Relaxed surfaces of N2Be9O6 (P63/mmc)

Miller indices refer to the conventional cell with roughly a = 2.7 Å, c = 36.1 Å. A slab's termination, or an adsorbate's site, needn't be the most stable one. Unless it was free, the lattice is the bulk crystal's, which may come from another functional.

A (10-10) slab (90 Be, 20 N and 60 O atoms), relaxed in PBEsol:
170
Lattice="2.7399 0 0 0 35.9994 0 0 0 24.4932" pbc="T T F"
Be 0 27 6.675
O 0 20.382 6.834
O 0 24.702 6.753
O 0 29.297 6.753
O 0 33.617 6.834
Be 0 18.856 6.976
Be 0 23.196 7.045
Be 0 30.803 7.045
Be 0 35.143 6.976
N 1.37 27 7.299
N 1.37 9 7.363
Be 1.37 25.214 7.415
Be 1.37 28.786 7.415
N 1.37 18.056 7.535
Be 1.37 20.857 7.471
O 1.37 22.575 7.534
O 1.37 31.424 7.534
Be 1.37 33.142 7.471
N 1.37 35.943 7.535
O 1.37 4.525 7.609
Be 1.37 7.436 7.599
Be 1.37 10.564 7.599
O 1.37 13.475 7.609
Be 1.37 3.042 7.84
Be 1.37 14.957 7.84
Be 0 0.726 8.245
Be 0 5.086 8.206
O 0 6.763 8.184
Be 0 9 8.181
O 0 11.237 8.184
Be 0 12.914 8.206
Be 0 17.274 8.245
O 0 2.375 8.307
O 0 15.624 8.307
Be 1.37 27 8.983
Be 1.37 18.775 9.116
O 1.37 24.748 9.081
O 1.37 29.251 9.081
Be 1.37 35.224 9.116
O 1.37 20.413 9.161
Be 1.37 23.087 9.164
Be 1.37 30.912 9.164
O 1.37 33.586 9.161
Be 0 7.301 9.848
N 0 9 9.818
Be 0 10.699 9.848
N 0 27 9.788
N 0 0.003 9.898
Be 0 2.931 9.943
O 0 4.572 9.904
O 0 13.428 9.904
Be 0 15.068 9.943
N 0 17.996 9.898
Be 0 20.9 9.896
O 0 22.584 9.902
Be 0 25.285 9.862
Be 0 28.714 9.862
O 0 31.415 9.902
Be 0 33.099 9.896
Be 1.37 5.09 10.649
O 1.37 6.751 10.628
Be 1.37 9 10.646
O 1.37 11.249 10.628
Be 1.37 12.91 10.649
Be 1.37 0.742 10.665
O 1.37 2.395 10.67
O 1.37 15.605 10.67
Be 1.37 17.258 10.665
Be 0 27 11.414
Be 0 18.754 11.462
O 0 20.398 11.487
Be 0 23.097 11.484
O 0 24.752 11.462
O 0 29.248 11.462
Be 0 30.902 11.484
O 0 33.601 11.487
Be 0 35.245 11.462
N 1.37 0 12.247
O 1.37 4.579 12.243
Be 1.37 7.298 12.234
Be 1.37 10.702 12.234
O 1.37 13.421 12.243
N 1.37 18 12.247
Be 1.37 20.917 12.243
N 1.37 27 12.237
Be 1.37 33.082 12.243
Be 1.37 2.917 12.25
N 1.37 9 12.256
Be 1.37 15.082 12.25
O 1.37 22.578 12.25
Be 1.37 25.297 12.259
Be 1.37 28.702 12.259
O 1.37 31.421 12.25
Be 0 0.755 13.031
O 0 2.398 13.007
Be 0 5.097 13.009
O 0 6.752 13.032
O 0 11.248 13.032
Be 0 12.902 13.009
O 0 15.601 13.007
Be 0 17.245 13.031
Be 0 9 13.079
Be 1.37 18.742 13.829
O 1.37 20.395 13.824
Be 1.37 23.09 13.845
Be 1.37 27 13.847
Be 1.37 30.91 13.845
O 1.37 33.604 13.824
Be 1.37 35.258 13.829
O 1.37 24.751 13.865
O 1.37 29.248 13.865
Be 0 20.931 14.55
Be 0 33.068 14.55
N 0 -0.003 14.595
Be 0 2.9 14.597
O 0 4.584 14.591
Be 0 7.285 14.631
Be 0 10.714 14.631
O 0 13.416 14.591
Be 0 15.099 14.597
N 0 18.003 14.595
O 0 22.572 14.589
Be 0 25.301 14.645
Be 0 28.698 14.645
O 0 31.427 14.589
N 0 9 14.706
N 0 27 14.675
O 1.37 2.413 15.332
Be 1.37 5.088 15.329
Be 1.37 12.912 15.329
O 1.37 15.587 15.332
Be 1.37 0.776 15.377
O 1.37 6.748 15.413
O 1.37 11.252 15.413
Be 1.37 17.224 15.377
Be 1.37 9 15.51
Be 0 18.726 16.248
O 0 20.375 16.186
O 0 33.624 16.186
Be 0 35.273 16.248
Be 0 23.085 16.288
O 0 24.763 16.309
Be 0 27 16.312
O 0 29.237 16.309
Be 0 30.914 16.288
Be 1.37 21.042 16.653
Be 1.37 32.957 16.653
O 1.37 22.525 16.885
Be 1.37 25.435 16.894
Be 1.37 28.564 16.894
O 1.37 31.474 16.885
N 1.37 0.057 16.958
Be 1.37 2.858 17.022
O 1.37 4.575 16.959
O 1.37 13.425 16.959
Be 1.37 15.142 17.022
N 1.37 17.943 16.958
Be 1.37 7.214 17.079
Be 1.37 10.786 17.079
N 1.37 27 17.131
N 1.37 9 17.195
Be 0 5.196 17.448
Be 0 12.804 17.448
Be 0 0.856 17.517
Be 0 17.143 17.517
O 0 2.383 17.659
O 0 6.702 17.74
O 0 11.297 17.74
O 0 15.617 17.659
Be 0 9 17.818

A (10-12) slab (90 Be, 20 N and 60 O atoms), relaxed in PBEsol:
170
Lattice="2.7399 0 0 0 36.3109 0 0 0 26.7735" pbc="T T F"
O 1.37 1.995 6.841
Be 0 2.815 6.824
O 0 4.286 7.147
N 0 8.873 7.418
Be 0 7.29 7.464
Be 1.37 0.674 7.576
Be 1.37 4.834 7.786
Be 0 10.412 7.824
O 1.37 6.52 7.936
Be 1.37 8.799 8.232
O 0 13.323 8.201
Be 1.37 18.778 8.279
O 1.37 20.31 8.34
O 1.37 11.014 8.477
Be 0 14.769 8.619
O 1.37 24.582 8.573
Be 1.37 12.693 8.721
N 0 17.904 8.722
N 1.37 36.148 8.779
Be 1.37 23.085 8.889
Be 0 20.71 9.03
Be 0 25.244 8.958
Be 1.37 27.441 9.042
O 1.37 15.377 9.162
Be 1.37 17.032 9.318
O 0 22.41 9.314
O 1.37 4.243 9.428
O 1.37 29.067 9.394
Be 1.37 2.686 9.527
N 0 26.848 9.481
Be 0 0.293 9.568
Be 1.37 6.923 9.679
Be 1.37 30.588 9.847
O 0 2.034 9.891
N 1.37 8.598 9.855
O 1.37 33.431 10.004
Be 1.37 10.289 10.074
Be 0 28.52 10.137
Be 1.37 35.009 10.056
Be 0 4.68 10.241
O 0 6.294 10.392
Be 0 18.41 10.383
O 0 31.117 10.381
O 1.37 12.988 10.465
O 0 20.028 10.643
Be 0 32.931 10.57
Be 0 8.509 10.69
Be 1.37 14.618 10.718
O 0 10.733 10.904
Be 0 22.713 10.98
N 0 35.708 11.049
Be 0 12.387 11.145
N 1.37 17.528 11.056
O 0 24.348 11.161
Be 0 26.228 11.153
Be 1.37 20.423 11.43
O 0 15.054 11.506
Be 0 2.263 11.574
O 0 3.935 11.731
Be 0 16.698 11.718
O 1.37 22.089 11.655
O 0 28.813 11.703
Be 1.37 36.301 11.893
Be 1.37 24.703 11.963
N 1.37 26.432 12.011
Be 0 30.445 11.966
Be 0 6.644 12.072
O 1.37 1.659 12.184
N 0 8.313 12.293
Be 1.37 28.082 12.349
O 0 33.106 12.287
Be 0 10.007 12.442
Be 0 34.744 12.49
Be 1.37 4.355 12.564
Be 1.37 18.077 12.706
O 1.37 30.855 12.739
O 1.37 5.989 12.772
O 0 12.691 12.785
O 1.37 19.704 12.945
Be 1.37 32.543 12.942
Be 0 14.336 13.012
Be 1.37 8.241 13.135
O 1.37 10.444 13.273
Be 1.37 22.366 13.286
N 0 17.225 13.387
N 1.37 35.381 13.387
Be 1.37 12.084 13.488
O 1.37 24.006 13.501
Be 1.37 26.209 13.638
Be 1.37 1.907 13.831
O 1.37 14.746 13.829
Be 0 20.114 13.762
O 1.37 3.595 14.034
O 0 21.76 13.988
O 1.37 28.462 14.002
Be 1.37 16.374 14.068
Be 1.37 30.095 14.209
Be 0 24.443 14.332
Be 0 36.017 14.283
Be 1.37 6.368 14.425
O 0 1.344 14.486
N 0 26.137 14.48
O 1.37 32.791 14.59
Be 0 27.806 14.702
Be 0 4.005 14.807
N 1.37 8.018 14.762
Be 1.37 9.748 14.81
Be 1.37 34.46 14.88
O 0 30.515 15.043
O 0 5.637 15.071
O 1.37 12.361 15.118
Be 0 17.752 15.055
Be 0 32.187 15.2
Be 1.37 14.027 15.343
O 0 19.396 15.267
Be 0 8.222 15.621
O 0 10.102 15.613
Be 0 22.063 15.629
N 1.37 16.922 15.718
N 0 35.053 15.725
Be 0 11.737 15.794
O 0 23.717 15.869
O 0 14.422 16.13
Be 1.37 19.832 16.056
Be 0 25.941 16.084
Be 0 1.519 16.203
O 1.37 21.462 16.308
O 0 3.333 16.393
Be 0 16.04 16.39
O 0 28.156 16.382
Be 0 29.77 16.533
Be 0 5.93 16.636
Be 1.37 24.161 16.699
Be 1.37 35.752 16.717
O 1.37 1.019 16.769
Be 1.37 3.862 16.926
N 1.37 25.853 16.919
O 0 32.416 16.883
Be 1.37 27.527 17.094
Be 1.37 31.764 17.247
Be 0 34.158 17.206
N 0 7.603 17.293
O 1.37 30.208 17.346
O 1.37 5.383 17.379
O 0 12.04 17.459
Be 1.37 17.418 17.455
O 1.37 19.073 17.611
Be 1.37 7.009 17.731
Be 0 13.74 17.744
Be 0 9.206 17.815
Be 1.37 11.365 17.885
N 1.37 34.613 17.994
N 0 16.547 18.051
Be 1.37 21.758 18.052
O 1.37 9.868 18.201
Be 0 19.681 18.155
O 1.37 23.437 18.297
O 1.37 14.14 18.434
Be 1.37 15.672 18.495
Be 1.37 25.651 18.542
O 0 21.127 18.573
O 1.37 27.93 18.838
Be 0 24.038 18.949
Be 1.37 29.617 18.987
Be 1.37 33.777 19.198
Be 0 27.161 19.31
N 0 25.577 19.355
O 0 30.164 19.627
Be 0 31.635 19.95
O 1.37 32.455 19.933
